Relaxed point defects in Nb4GaC2 (Cmcm)

Each is one defect in a periodic cell, named by the atoms that it adds and removes. Nearby atoms may have rearranged, and its site needn't be the most stable one. Unless it was free, the lattice is the bulk crystal's, which may come from another functional.

Al in place of one C atom (AlC19Ga10Nb40), relaxed in r2SCAN:
70
Lattice="-8.2533 -5.2831 0 16.5066 0 0 0 0 11.1959" pbc="T T T"
Nb -4.989 -5.281 0.002
Nb 4.996 -5.281 0.003
Nb 0.004 -0.007 0.009
C -1.64 -1.445 0.686
C 1.647 -1.445 0.686
C 4.931 -1.426 0.683
C 11.583 -1.426 0.682
Al 8.257 -1.169 0.736
Nb 6.511 -2.853 1.215
Nb 10.003 -2.854 1.215
Nb -3.301 -2.767 1.205
Nb 0.003 -2.804 1.184
Nb 3.308 -2.767 1.204
Ga -4.933 -4.186 2.827
Ga 4.94 -4.186 2.826
Ga -1.662 -4.141 2.789
Ga 1.669 -4.141 2.789
Ga 8.257 -4.125 2.784
Nb 1.645 -0.878 2.796
Nb 4.977 -0.876 2.805
Nb 11.536 -0.877 2.805
Nb 14.869 -0.878 2.796
Nb 8.257 -0.8 3.129
Nb -3.306 -2.768 4.39
Nb 0.004 -2.795 4.398
Nb 3.314 -2.768 4.39
Nb 6.608 -2.805 4.423
Nb 9.906 -2.804 4.423
C -1.645 -1.448 4.901
C 1.652 -1.448 4.901
C 4.957 -1.446 4.914
C 11.557 -1.445 4.914
C 8.257 -1.484 5.067
Nb 0.004 -0.027 5.612
Nb 3.303 -0.009 5.595
Nb 13.211 -0.009 5.595
Nb 6.583 -0.003 5.655
Nb 9.931 -0.003 5.655
C 6.605 -3.868 6.306
C 9.908 -3.868 6.307
C -3.305 -3.839 6.266
C 0.004 -3.84 6.304
C 3.312 -3.839 6.266
Nb -1.651 -2.503 6.799
Nb 1.659 -2.503 6.799
Nb 4.964 -2.52 6.806
Nb 11.55 -2.52 6.806
Nb 8.257 -2.553 6.859
Nb -6.58 -4.477 8.391
Nb 6.588 -4.476 8.391
Nb -3.317 -4.394 8.364
Nb 0.004 -4.401 8.41
Nb 3.324 -4.394 8.364
Ga 0.004 -1.143 8.373
Ga 3.33 -1.145 8.375
Ga 6.597 -1.092 8.385
Ga 9.917 -1.092 8.385
Ga 13.184 -1.145 8.375
Nb 8.257 -2.596 9.886
Nb -1.647 -2.471 9.971
Nb 1.654 -2.471 9.971
Nb 4.981 -2.494 9.975
Nb 11.533 -2.494 9.975
C 6.603 -3.863 10.493
C 9.911 -3.863 10.492
C -3.365 -3.79 10.473
C 0.003 -3.807 10.486
C 3.372 -3.79 10.473
Nb -1.901 -5.18 11.066
Nb 1.908 -5.18 11.065

Ag in place of one Nb atom (AgC20Ga10Nb39), relaxed in r2SCAN:
70
Lattice="-8.2533 -5.2831 0 16.5066 0 0 0 0 11.1959" pbc="T T T"
Nb 3.316 0 0.013
Nb 13.198 0 0.013
C 8.257 -1.461 0.573
C -1.666 -1.424 0.688
C 1.673 -1.424 0.688
C 4.97 -1.426 0.699
C 11.543 -1.426 0.699
Nb -3.303 -2.771 1.211
Nb 3.31 -2.771 1.211
Nb 6.64 -2.755 1.195
Nb 9.873 -2.755 1.195
Nb 0.004 -2.707 1.196
Ga 1.581 -4.15 2.8
Ga 8.257 -4.179 2.8
Ga -4.953 -4.147 2.8
Ga -1.575 -4.15 2.8
Ga 4.96 -4.147 2.8
Nb 1.667 -0.865 2.8
Ag 8.257 -0.893 2.801
Nb 14.847 -0.865 2.8
Nb 4.985 -0.844 2.8
Nb 11.529 -0.844 2.8
Nb -3.303 -2.772 4.389
Nb 3.31 -2.772 4.389
Nb 6.64 -2.755 4.406
Nb 9.874 -2.755 4.406
Nb 0.004 -2.708 4.405
C -1.666 -1.424 4.913
C 1.673 -1.424 4.913
C 4.97 -1.426 4.901
C 11.543 -1.426 4.901
C 8.257 -1.462 5.028
Nb -8.25 -5.282 5.61
Nb 3.316 0 5.587
Nb 6.622 -0.006 5.636
Nb 9.892 -0.006 5.636
Nb 13.198 0 5.587
C 6.612 -3.855 6.289
C 9.902 -3.855 6.289
C -3.299 -3.84 6.284
C 0.004 -3.825 6.272
C 3.307 -3.84 6.284
Nb -1.656 -2.505 6.805
Nb 1.663 -2.505 6.805
Nb 4.972 -2.513 6.795
Nb 11.542 -2.513 6.795
Nb 8.257 -2.56 6.868
Nb -6.58 -4.455 8.398
Nb 6.587 -4.455 8.398
Nb -3.3 -4.405 8.398
Nb 0.004 -4.393 8.398
Nb 3.307 -4.405 8.398
Ga 0.004 -1.145 8.398
Ga 3.332 -1.145 8.398
Ga 6.609 -1.116 8.398
Ga 9.905 -1.116 8.398
Ga 13.182 -1.144 8.398
Nb 8.257 -2.56 9.928
Nb -1.656 -2.505 9.991
Nb 1.663 -2.505 9.991
Nb 4.972 -2.513 10.001
Nb 11.542 -2.513 10.001
C 6.612 -3.855 10.507
C 9.902 -3.855 10.507
C -3.3 -3.84 10.513
C 0.004 -3.824 10.524
C 3.307 -3.84 10.513
Nb -8.25 -5.283 11.186
Nb 6.622 -0.006 11.16
Nb 9.892 -0.006 11.16

Ag in place of one Ga atom (AgC20Ga9Nb40), relaxed in r2SCAN:
70
Lattice="-8.2533 -5.2831 0 16.5066 0 0 0 0 11.1959" pbc="T T T"
Nb 3.285 -0.006 0.006
Nb 13.222 -0.006 0.006
C -1.649 -1.447 0.675
C 1.649 -1.447 0.675
C 4.939 -1.425 0.689
C 8.253 -1.423 0.688
C 11.568 -1.425 0.689
Nb -3.311 -2.782 1.203
Nb 0 -2.782 1.194
Nb 3.311 -2.782 1.203
Nb 6.589 -2.721 1.187
Nb 9.918 -2.721 1.187
Ga -5.013 -4.155 2.799
Ga 5.013 -4.155 2.799
Ag 8.253 -4.171 2.799
Ga -1.656 -4.131 2.799
Ga 1.656 -4.131 2.799
Nb 1.658 -0.951 2.799
Nb 14.848 -0.951 2.799
Nb 4.936 -0.836 2.799
Nb 8.253 -0.833 2.799
Nb 11.571 -0.836 2.799
Nb -3.311 -2.782 4.395
Nb 0 -2.782 4.404
Nb 3.311 -2.782 4.395
Nb 6.589 -2.721 4.411
Nb 9.918 -2.721 4.411
C -1.649 -1.447 4.923
C 1.649 -1.447 4.923
C 4.939 -1.425 4.909
C 8.253 -1.423 4.909
C 11.568 -1.425 4.909
Nb -1.658 -5.275 5.609
Nb 1.658 -5.275 5.609
Nb 3.285 -0.006 5.592
Nb 13.222 -0.006 5.592
Nb 0 -0.03 5.662
C -3.313 -3.85 6.291
C 3.313 -3.85 6.291
C 0 -3.849 6.294
C 6.607 -3.841 6.282
C 9.9 -3.841 6.282
Nb -1.656 -2.523 6.808
Nb 1.656 -2.523 6.808
Nb 4.953 -2.511 6.809
Nb 8.253 -2.511 6.802
Nb 11.554 -2.511 6.809
Nb -6.601 -4.412 8.397
Nb -3.31 -4.427 8.397
Nb 0 -4.422 8.397
Nb 3.31 -4.427 8.397
Nb 6.601 -4.412 8.397
Ga 0 -1.136 8.397
Ga 3.295 -1.132 8.397
Ga 6.603 -1.129 8.397
Ga 9.904 -1.129 8.397
Ga 13.212 -1.132 8.397
Nb -1.656 -2.523 9.985
Nb 1.656 -2.523 9.985
Nb 4.953 -2.511 9.985
Nb 8.253 -2.511 9.992
Nb 11.554 -2.511 9.985
C -3.313 -3.85 10.502
C 3.313 -3.85 10.502
C 0 -3.849 10.5
C 6.607 -3.841 10.512
C 9.9 -3.841 10.512
Nb 0 -0.03 11.131
Nb -1.658 -5.275 11.185
Nb 1.658 -5.275 11.185

Ag in place of one C atom (AgC19Ga10Nb40), relaxed in r2SCAN:
70
Lattice="-8.2533 -5.2831 0 16.5066 0 0 0 0 11.1959" pbc="T T T"
Nb -5.015 -5.265 0.023
Nb 5.015 -5.265 0.023
Nb 0 -0.004 0.009
C -1.638 -1.456 0.681
C 1.638 -1.456 0.681
C 4.931 -1.415 0.681
C 11.575 -1.415 0.681
Ag 8.253 -0.7 0.88
Nb -3.315 -2.77 1.191
Nb 0 -2.83 1.153
Nb 3.315 -2.77 1.191
Nb 6.53 -2.844 1.207
Nb 9.977 -2.844 1.207
Ga -4.946 -4.196 2.798
Ga -1.655 -4.154 2.782
Ga 1.655 -4.154 2.782
Ga 4.946 -4.196 2.798
Ga 8.253 -4.124 2.778
Nb 1.637 -0.895 2.79
Nb 4.993 -0.884 2.8
Nb 11.514 -0.884 2.8
Nb 14.869 -0.895 2.79
Nb 8.253 -0.843 3.295
Nb -3.317 -2.783 4.378
Nb 0 -2.815 4.394
Nb 3.317 -2.783 4.378
Nb 6.603 -2.843 4.446
Nb 9.903 -2.843 4.446
C -1.65 -1.464 4.892
C 1.65 -1.464 4.892
C 4.951 -1.463 4.909
C 11.556 -1.463 4.909
C 8.253 -1.538 5.177
Nb 0 -0.059 5.621
Nb 3.295 -0.025 5.59
Nb 13.212 -0.025 5.59
Nb 6.565 -0.017 5.675
Nb 9.942 -0.017 5.675
C -3.31 -3.848 6.245
C 3.31 -3.848 6.245
C 6.599 -3.903 6.33
C 9.908 -3.903 6.33
C 0 -3.844 6.3
Nb -1.654 -2.51 6.791
Nb 1.654 -2.51 6.791
Nb 4.956 -2.532 6.805
Nb 11.551 -2.532 6.805
Nb 8.253 -2.609 6.916
Nb -3.335 -4.392 8.342
Nb 3.335 -4.392 8.342
Nb -6.585 -4.484 8.424
Nb 6.585 -4.484 8.424
Nb 0 -4.411 8.407
Ga 3.327 -1.152 8.357
Ga 13.18 -1.152 8.357
Ga 0 -1.149 8.359
Ga 6.595 -1.094 8.365
Ga 9.912 -1.094 8.365
Nb 8.253 -2.552 9.941
Nb -1.655 -2.461 9.959
Nb 1.655 -2.461 9.959
Nb 4.991 -2.476 9.965
Nb 11.515 -2.476 9.965
C -3.405 -3.762 10.446
C 3.405 -3.762 10.446
C 6.608 -3.856 10.5
C 9.898 -3.856 10.5
C 0 -3.844 10.469
Nb -2.014 -5.208 10.906
Nb 2.014 -5.208 10.906

Si in place of one Nb atom (C20Ga10Nb39Si), relaxed in r2SCAN:
70
Lattice="-8.2533 -5.2831 0 16.5066 0 0 0 0 11.1959" pbc="T T T"
Nb -4.93 -5.28 0.016
Nb 4.937 -5.28 0.016
Nb 8.257 -5.263 -0.001
C -1.667 -1.413 0.692
C 1.674 -1.413 0.692
C 4.957 -1.442 0.71
C 8.257 -1.412 0.695
C 11.557 -1.443 0.711
Nb -3.272 -2.789 1.235
Nb 3.279 -2.789 1.235
Nb 6.624 -2.778 1.203
Nb 9.89 -2.778 1.203
Nb 0.004 -2.678 1.189
Ga -1.413 -4.27 2.8
Ga 1.42 -4.27 2.8
Ga -4.921 -4.156 2.8
Ga 4.929 -4.155 2.8
Ga 8.257 -4.185 2.8
Si 8.257 -1.275 2.798
Nb 1.679 -0.827 2.8
Nb 5.02 -0.838 2.8
Nb 11.494 -0.838 2.8
Nb 14.835 -0.828 2.8
Nb -3.271 -2.789 4.366
Nb 3.278 -2.788 4.366
Nb 6.624 -2.777 4.397
Nb 9.889 -2.777 4.397
Nb 0.004 -2.678 4.411
C -1.667 -1.413 4.909
C 1.674 -1.413 4.909
C 4.957 -1.442 4.89
C 8.257 -1.411 4.907
C 11.557 -1.442 4.89
Nb -4.93 -5.28 5.584
Nb 4.937 -5.28 5.584
Nb 8.257 -5.263 5.601
Nb -1.632 -5.28 5.651
Nb 1.639 -5.28 5.651
C -3.295 -3.832 6.281
C 0.004 -3.808 6.275
C 3.302 -3.832 6.281
C 6.601 -3.843 6.291
C 9.913 -3.843 6.291
Nb -1.656 -2.486 6.806
Nb 1.663 -2.486 6.806
Nb 4.955 -2.499 6.788
Nb 8.257 -2.512 6.801
Nb 11.558 -2.499 6.788
Nb -6.59 -4.407 8.398
Nb -3.286 -4.408 8.398
Nb 0.003 -4.386 8.398
Nb 3.293 -4.408 8.398
Nb 6.597 -4.407 8.398
Ga 0.004 -1.111 8.398
Ga 3.321 -1.119 8.398
Ga 6.617 -1.131 8.398
Ga 9.897 -1.131 8.398
Ga 13.193 -1.119 8.398
Nb -1.656 -2.486 9.99
Nb 1.663 -2.486 9.99
Nb 4.955 -2.5 10.009
Nb 8.257 -2.512 9.996
Nb 11.559 -2.499 10.009
C -3.295 -3.832 10.516
C 0.004 -3.809 10.521
C 3.302 -3.832 10.516
C 6.601 -3.843 10.505
C 9.913 -3.843 10.505
Nb -1.632 -5.28 11.145
Nb 1.639 -5.28 11.145

Si in place of one Ga atom (C20Ga9Nb40Si), relaxed in r2SCAN:
70
Lattice="-8.2533 -5.2831 0 16.5066 0 0 0 0 11.1959" pbc="T T T"
Nb 8.253 -5.266 0.042
Nb 6.603 -0.006 0.007
Nb 9.904 -0.006 0.007
C -1.649 -1.435 0.697
C 1.649 -1.435 0.697
C 4.955 -1.447 0.69
C 8.253 -1.449 0.689
C 11.552 -1.447 0.69
Nb -3.292 -2.766 1.208
Nb 0 -2.774 1.214
Nb 3.292 -2.766 1.208
Nb 6.617 -2.806 1.222
Nb 9.89 -2.806 1.222
Ga -4.915 -4.153 2.799
Ga -1.65 -4.168 2.799
Ga 1.65 -4.168 2.799
Ga 4.915 -4.153 2.799
Si 8.253 -4.141 2.799
Nb 4.962 -0.885 2.799
Nb 8.253 -0.877 2.799
Nb 11.545 -0.885 2.799
Nb 1.634 -0.802 2.799
Nb 14.873 -0.802 2.799
Nb -3.292 -2.766 4.39
Nb 0 -2.774 4.384
Nb 3.292 -2.766 4.39
Nb 6.617 -2.806 4.376
Nb 9.89 -2.806 4.376
C -1.649 -1.435 4.901
C 1.649 -1.435 4.901
C 4.955 -1.447 4.908
C 8.253 -1.449 4.909
C 11.552 -1.447 4.908
Nb -4.944 -5.279 5.599
Nb 4.944 -5.279 5.599
Nb 8.253 -5.266 5.556
Nb 6.603 -0.006 5.591
Nb 9.904 -0.006 5.591
C -3.295 -3.84 6.282
C 0 -3.842 6.282
C 3.295 -3.84 6.282
C 6.603 -3.844 6.288
C 9.904 -3.844 6.288
Nb -1.647 -2.505 6.801
Nb 1.647 -2.505 6.801
Nb 4.952 -2.51 6.798
Nb 8.253 -2.507 6.805
Nb 11.555 -2.51 6.798
Nb -6.606 -4.419 8.397
Nb -3.3 -4.411 8.397
Nb 0 -4.418 8.397
Nb 3.3 -4.411 8.397
Nb 6.606 -4.419 8.397
Ga 0 -1.128 8.397
Ga 3.304 -1.128 8.397
Ga 6.599 -1.129 8.397
Ga 9.908 -1.129 8.397
Ga 13.203 -1.128 8.397
Nb -1.647 -2.505 9.992
Nb 1.647 -2.505 9.992
Nb 4.952 -2.51 9.996
Nb 8.253 -2.507 9.988
Nb 11.555 -2.51 9.996
C -3.295 -3.84 10.511
C 0 -3.842 10.511
C 3.295 -3.84 10.511
C 6.603 -3.844 10.506
C 9.904 -3.844 10.506
Nb -4.944 -5.279 11.194
Nb 4.944 -5.279 11.194

Si in place of one C atom (C19Ga10Nb40Si), relaxed in r2SCAN:
70
Lattice="-8.2533 -5.2831 0 16.5066 0 0 0 0 11.1959" pbc="T T T"
Nb 0 -0.016 0.002
C -1.65 -1.444 0.686
C 1.65 -1.444 0.686
C 4.93 -1.435 0.685
C 11.577 -1.435 0.685
Si 8.253 -1.305 0.725
Nb 6.501 -2.862 1.217
Nb 10.005 -2.862 1.217
Nb -3.302 -2.773 1.204
Nb 0 -2.785 1.19
Nb 3.302 -2.773 1.204
Ga -4.928 -4.184 2.836
Ga 4.928 -4.184 2.836
Ga -1.67 -4.137 2.795
Ga 1.67 -4.137 2.795
Ga 8.253 -4.141 2.789
Nb 1.647 -0.871 2.796
Nb 4.966 -0.878 2.808
Nb 11.541 -0.878 2.808
Nb 14.86 -0.871 2.796
Nb 8.253 -0.793 3.051
Nb -3.306 -2.765 4.394
Nb 0 -2.789 4.394
Nb 3.306 -2.765 4.394
Nb 6.605 -2.792 4.409
Nb 9.902 -2.792 4.409
C -1.648 -1.443 4.902
C 1.648 -1.443 4.902
C 4.955 -1.443 4.916
C 11.552 -1.443 4.916
C 8.253 -1.471 5.027
Nb 0 -0.02 5.602
Nb 3.302 -0.004 5.595
Nb 6.587 -0.002 5.642
Nb 9.92 -0.002 5.642
Nb 13.204 -0.004 5.595
C 6.602 -3.86 6.295
C 9.905 -3.86 6.295
C -3.306 -3.84 6.273
C 0 -3.838 6.297
C 3.306 -3.84 6.273
Nb -1.654 -2.502 6.799
Nb 1.654 -2.502 6.799
Nb 4.96 -2.518 6.805
Nb 8.253 -2.544 6.839
Nb 11.547 -2.518 6.805
Nb -6.585 -4.466 8.384
Nb 6.585 -4.466 8.384
Nb -3.309 -4.402 8.374
Nb 0 -4.399 8.402
Nb 3.309 -4.402 8.374
Ga 0 -1.136 8.375
Ga 3.324 -1.139 8.377
Ga 6.598 -1.104 8.387
Ga 9.909 -1.104 8.387
Ga 13.183 -1.139 8.377
Nb 8.253 -2.597 9.893
Nb -1.652 -2.472 9.971
Nb 1.652 -2.472 9.971
Nb 4.965 -2.501 9.974
Nb 11.542 -2.501 9.974
C 6.595 -3.865 10.492
C 9.912 -3.865 10.492
C -3.343 -3.804 10.481
C 0 -3.792 10.484
C 3.343 -3.804 10.481
Nb -1.824 -5.204 11.106
Nb 1.824 -5.204 11.106
Nb 3.282 -0.007 11.189
Nb 13.225 -0.007 11.189

W in place of one Nb atom (C20Ga10Nb39W), relaxed in r2SCAN:
70
Lattice="-8.2533 -5.2831 0 16.5066 0 0 0 0 11.1959" pbc="T T T"
Nb 0 0 0.002
C -1.65 -1.439 0.688
C 1.65 -1.439 0.688
C 4.95 -1.439 0.687
C 8.253 -1.441 0.691
C 11.557 -1.439 0.687
Nb -3.3 -2.775 1.207
Nb 0 -2.774 1.209
Nb 3.3 -2.775 1.207
Nb 6.601 -2.771 1.204
Nb 9.906 -2.771 1.204
Ga -4.953 -4.154 2.8
Ga -1.647 -4.161 2.801
Ga 1.647 -4.161 2.801
Ga 4.953 -4.154 2.8
Ga 8.253 -4.15 2.799
Nb 1.65 -0.865 2.799
Nb 4.952 -0.864 2.8
Nb 8.253 -0.882 2.817
Nb 11.555 -0.864 2.8
Nb 14.857 -0.865 2.799
Nb -3.303 -2.775 4.392
Nb 0 -2.775 4.394
Nb 3.303 -2.775 4.392
Nb 6.601 -2.774 4.396
Nb 9.906 -2.774 4.396
C 8.253 -1.457 4.95
C -1.649 -1.441 4.909
C 1.649 -1.441 4.909
C 4.946 -1.437 4.911
C 11.561 -1.437 4.911
Nb -4.961 -5.279 5.599
Nb 4.961 -5.279 5.599
Nb 8.253 -5.275 5.596
Nb 6.604 -0.007 5.618
Nb 9.903 -0.007 5.618
C -3.303 -3.841 6.289
C 0 -3.844 6.29
C 3.303 -3.841 6.289
C 6.618 -3.824 6.292
C 9.888 -3.824 6.292
Nb -1.651 -2.507 6.803
Nb 1.651 -2.507 6.803
Nb 4.95 -2.5 6.807
W 8.253 -2.541 6.777
Nb 11.557 -2.5 6.807
Nb -6.616 -4.395 8.394
Nb -3.296 -4.433 8.393
Nb 0 -4.413 8.398
Nb 3.296 -4.433 8.393
Nb 6.616 -4.395 8.394
Ga 0 -1.126 8.399
Ga 3.29 -1.12 8.396
Ga 6.625 -1.148 8.368
Ga 9.882 -1.148 8.368
Ga 13.216 -1.12 8.396
Nb -1.65 -2.511 9.988
Nb 1.65 -2.511 9.988
Nb 4.95 -2.506 9.982
Nb 8.253 -2.514 9.982
Nb 11.556 -2.506 9.982
C -3.302 -3.844 10.502
C 0 -3.844 10.509
C 3.302 -3.844 10.502
C 6.601 -3.841 10.509
C 9.906 -3.841 10.509
Nb -4.952 -5.282 11.193
Nb 4.952 -5.282 11.193
Nb 6.605 -0.001 11.192
Nb 9.902 -0.001 11.192

W in place of one Ga atom (C20Ga9Nb40W), relaxed in r2SCAN:
70
Lattice="-8.2533 -5.2831 0 16.5066 0 0 0 0 11.1959" pbc="T T T"
Nb 8.253 -5.279 0.012
C -1.651 -1.456 0.684
C 1.651 -1.456 0.684
C 4.933 -1.422 0.69
C 8.253 -1.41 0.663
C 11.574 -1.422 0.69
Nb -3.314 -2.785 1.207
Nb 0 -2.804 1.193
Nb 3.314 -2.785 1.207
Nb 6.626 -2.764 1.188
Nb 9.881 -2.764 1.188
Ga -5.01 -4.159 2.799
Ga -1.659 -4.154 2.799
Ga 1.659 -4.154 2.799
Ga 5.01 -4.159 2.799
W 8.253 -4.136 2.799
Nb 1.61 -0.878 2.799
Nb 4.941 -0.859 2.799
Nb 8.253 -0.853 2.799
Nb 11.565 -0.859 2.799
Nb 14.897 -0.878 2.799
Nb -3.314 -2.785 4.391
Nb 0 -2.804 4.405
Nb 3.314 -2.785 4.391
Nb 6.626 -2.764 4.41
Nb 9.881 -2.764 4.41
C -1.651 -1.456 4.914
C 1.651 -1.456 4.914
C 4.933 -1.422 4.907
C 8.253 -1.41 4.935
C 11.574 -1.422 4.907
Nb -1.662 -5.279 5.609
Nb 1.662 -5.279 5.609
Nb 8.253 -5.279 5.586
Nb 3.284 -0.007 5.61
Nb 13.222 -0.007 5.61
C 0 -3.852 6.296
C -3.302 -3.843 6.286
C 3.302 -3.843 6.286
C 6.607 -3.84 6.29
C 9.9 -3.84 6.29
Nb -1.649 -2.517 6.809
Nb 1.649 -2.517 6.809
Nb 4.946 -2.504 6.805
Nb 8.253 -2.502 6.82
Nb 11.561 -2.504 6.805
Nb -6.609 -4.417 8.397
Nb -3.318 -4.419 8.397
Nb 0 -4.428 8.397
Nb 3.318 -4.419 8.397
Nb 6.609 -4.417 8.397
Ga 0 -1.134 8.397
Ga 3.29 -1.129 8.397
Ga 6.591 -1.122 8.397
Ga 9.916 -1.122 8.397
Ga 13.216 -1.129 8.397
Nb -1.649 -2.517 9.985
Nb 1.649 -2.517 9.985
Nb 4.946 -2.504 9.989
Nb 8.253 -2.502 9.974
Nb 11.561 -2.504 9.989
C 0 -3.852 10.498
C -3.302 -3.843 10.507
C 3.302 -3.843 10.507
C 6.607 -3.84 10.504
C 9.9 -3.84 10.504
Nb -1.662 -5.279 11.184
Nb 1.662 -5.279 11.184
Nb 3.284 -0.007 11.184
Nb 13.222 -0.007 11.184

W in place of one C atom (C19Ga10Nb40W), relaxed in r2SCAN:
70
Lattice="-8.2533 -5.2831 0 16.5066 0 0 0 0 11.1959" pbc="T T T"
Nb -5.044 -5.265 0.02
Nb 5.051 -5.265 0.02
Nb 8.257 -5.262 -0.001
C -1.633 -1.447 0.692
C 1.64 -1.447 0.692
C 4.874 -1.419 0.679
C 11.64 -1.42 0.679
W 8.257 -0.748 0.781
Nb -3.305 -2.775 1.194
Nb 0.004 -2.806 1.157
Nb 3.312 -2.775 1.194
Nb 6.585 -2.723 1.222
Nb 9.929 -2.724 1.221
Ga -4.973 -4.175 2.783
Ga -1.624 -4.182 2.761
Ga 1.63 -4.182 2.761
Ga 4.98 -4.175 2.782
Ga 8.257 -4.136 2.803
Nb 1.634 -0.896 2.8
Nb 4.963 -0.86 2.81
Nb 11.549 -0.859 2.809
Nb 14.879 -0.896 2.8
Nb 8.257 -0.886 3.235
Nb -3.307 -2.799 4.369
Nb 0.003 -2.82 4.4
Nb 3.314 -2.799 4.37
Nb 6.603 -2.834 4.443
Nb 9.911 -2.834 4.444
C -1.648 -1.473 4.897
C 1.655 -1.473 4.898
C 4.947 -1.464 4.908
C 11.567 -1.463 4.907
C 8.257 -1.538 5.162
Nb 0.003 -0.052 5.608
Nb 3.297 -0.032 5.587
Nb 13.217 -0.032 5.587
Nb 6.574 -0.022 5.681
Nb 9.94 -0.021 5.681
C -3.302 -3.853 6.249
C 3.31 -3.854 6.249
C 0.004 -3.862 6.318
C 6.601 -3.903 6.322
C 9.913 -3.903 6.322
Nb -1.644 -2.515 6.796
Nb 1.651 -2.516 6.797
Nb 4.952 -2.535 6.802
Nb 11.562 -2.534 6.802
Nb 8.257 -2.611 6.897
Nb -3.33 -4.395 8.347
Nb 3.337 -4.395 8.347
Ga 6.589 -1.109 8.345
Ga 9.925 -1.108 8.345
Nb -6.592 -4.456 8.425
Nb 6.599 -4.456 8.425
Nb 0.004 -4.433 8.437
Ga 0.004 -1.147 8.381
Ga 3.312 -1.14 8.365
Ga 13.202 -1.139 8.365
Nb -1.65 -2.482 9.969
Nb 1.657 -2.481 9.97
Nb 4.985 -2.477 9.956
Nb 8.257 -2.467 9.994
Nb 11.529 -2.477 9.955
C 0.004 -3.944 10.55
C 6.627 -3.812 10.52
C 9.887 -3.812 10.52
C -3.424 -3.747 10.45
C 3.431 -3.747 10.45
Nb -2.066 -5.242 10.92
Nb 2.074 -5.241 10.922

Cr in place of one Nb atom (C20CrGa10Nb39, net moment 2.6 μB), relaxed in r2SCAN:
70
Lattice="-8.2533 -5.2831 0 16.5066 0 0 0 0 11.1959" pbc="T T T"
Nb -4.941 -5.283 0.01
Nb 6.626 -0.002 0.003
Nb 9.889 -0.002 0.004
Nb 13.202 0 0.008
C -1.659 -1.425 0.688
C 1.666 -1.425 0.688
C 4.961 -1.44 0.702
C 8.257 -1.427 0.727
C 11.553 -1.441 0.702
Nb -3.286 -2.779 1.22
Nb 3.293 -2.779 1.22
Nb 6.619 -2.771 1.212
Nb 9.895 -2.771 1.212
Nb 0.003 -2.717 1.199
Ga -4.938 -4.157 2.8
Ga -1.543 -4.2 2.8
Ga 1.55 -4.201 2.8
Ga 4.945 -4.157 2.8
Ga 8.257 -4.166 2.8
Cr 8.257 -0.988 2.8
Nb 1.663 -0.854 2.8
Nb 4.989 -0.854 2.8
Nb 11.525 -0.854 2.8
Nb 14.85 -0.853 2.801
Nb -3.286 -2.779 4.38
Nb 3.293 -2.779 4.38
Nb 6.619 -2.772 4.388
Nb 9.895 -2.772 4.388
Nb 0.003 -2.718 4.402
C -1.659 -1.425 4.913
C 1.666 -1.425 4.913
C 4.961 -1.441 4.898
C 8.257 -1.427 4.873
C 11.553 -1.441 4.899
Nb 8.257 -5.269 5.605
Nb 3.313 0 5.59
Nb 6.626 -0.002 5.596
Nb 9.889 -0.002 5.596
Nb 13.202 0 5.592
C -3.294 -3.842 6.281
C 0.003 -3.833 6.273
C 3.301 -3.842 6.281
C 6.607 -3.841 6.287
C 9.907 -3.841 6.287
Nb -1.651 -2.508 6.805
Nb 1.659 -2.508 6.805
Nb 4.961 -2.506 6.792
Nb 8.257 -2.503 6.806
Nb 11.552 -2.506 6.792
Nb -6.597 -4.412 8.399
Nb -3.297 -4.409 8.398
Nb 0.004 -4.409 8.398
Nb 3.304 -4.41 8.398
Nb 6.604 -4.412 8.399
Ga 0.004 -1.127 8.398
Ga 3.313 -1.127 8.398
Ga 6.606 -1.125 8.398
Ga 9.908 -1.126 8.398
Ga 13.2 -1.127 8.398
Nb -1.652 -2.507 9.991
Nb 1.659 -2.507 9.991
Nb 4.962 -2.506 10.004
Nb 8.257 -2.503 9.99
Nb 11.552 -2.506 10.004
C -3.294 -3.841 10.516
C 0.004 -3.832 10.523
C 3.301 -3.841 10.515
C 6.607 -3.84 10.51
C 9.907 -3.84 10.51
Nb 8.257 -5.269 11.192

Cr in place of one Ga atom (C20CrGa9Nb40, net moment 1.5 μB), relaxed in r2SCAN:
70
Lattice="-8.2533 -5.2831 0 16.5066 0 0 0 0 11.1959" pbc="T T T"
Nb 8.253 -5.281 0.008
Nb 3.294 -0.002 -0.001
Nb 6.597 -0.002 0
Nb 9.91 -0.002 0
Nb 13.213 -0.002 -0.001
C -1.646 -1.439 0.697
C 1.646 -1.439 0.697
C 4.946 -1.438 0.694
C 8.253 -1.436 0.671
C 11.561 -1.438 0.694
Nb -3.297 -2.771 1.213
Nb 0 -2.787 1.206
Nb 3.297 -2.771 1.213
Nb 6.63 -2.792 1.209
Nb 9.877 -2.792 1.209
Ga -4.966 -4.152 2.799
Ga -1.649 -4.168 2.799
Ga 1.649 -4.168 2.799
Ga 4.966 -4.152 2.799
Cr 8.253 -4.114 2.799
Nb 4.949 -0.872 2.799
Nb 8.253 -0.884 2.799
Nb 11.558 -0.872 2.799
Nb 1.585 -0.799 2.799
Nb 14.921 -0.799 2.799
Nb -3.297 -2.771 4.385
Nb 0 -2.787 4.392
Nb 3.297 -2.771 4.385
Nb 6.63 -2.792 4.389
Nb 9.877 -2.792 4.389
C -1.646 -1.439 4.901
C 1.646 -1.439 4.901
C 4.946 -1.438 4.904
C 8.253 -1.436 4.927
C 11.561 -1.438 4.904
Nb 8.253 -5.281 5.59
Nb 3.294 -0.002 5.599
Nb 6.597 -0.002 5.598
Nb 9.91 -0.002 5.598
Nb 13.213 -0.002 5.599
C 0 -3.852 6.287
C -3.297 -3.845 6.279
C 3.297 -3.845 6.279
C 6.604 -3.844 6.288
C 9.902 -3.844 6.288
Nb -1.647 -2.511 6.801
Nb 1.647 -2.511 6.801
Nb 4.947 -2.509 6.796
Nb 8.253 -2.509 6.812
Nb 11.559 -2.509 6.796
Nb -6.604 -4.421 8.397
Nb -3.31 -4.412 8.397
Nb 0 -4.42 8.397
Nb 3.31 -4.412 8.397
Nb 6.604 -4.421 8.397
Ga 0 -1.136 8.397
Ga 3.297 -1.133 8.397
Ga 6.593 -1.126 8.397
Ga 9.914 -1.126 8.397
Ga 13.21 -1.133 8.397
Nb -1.647 -2.511 9.993
Nb 1.647 -2.511 9.993
Nb 4.947 -2.509 9.997
Nb 8.253 -2.509 9.982
Nb 11.559 -2.509 9.997
C 0 -3.852 10.507
C -3.297 -3.845 10.515
C 3.297 -3.845 10.515
C 6.604 -3.844 10.506
C 9.902 -3.844 10.506
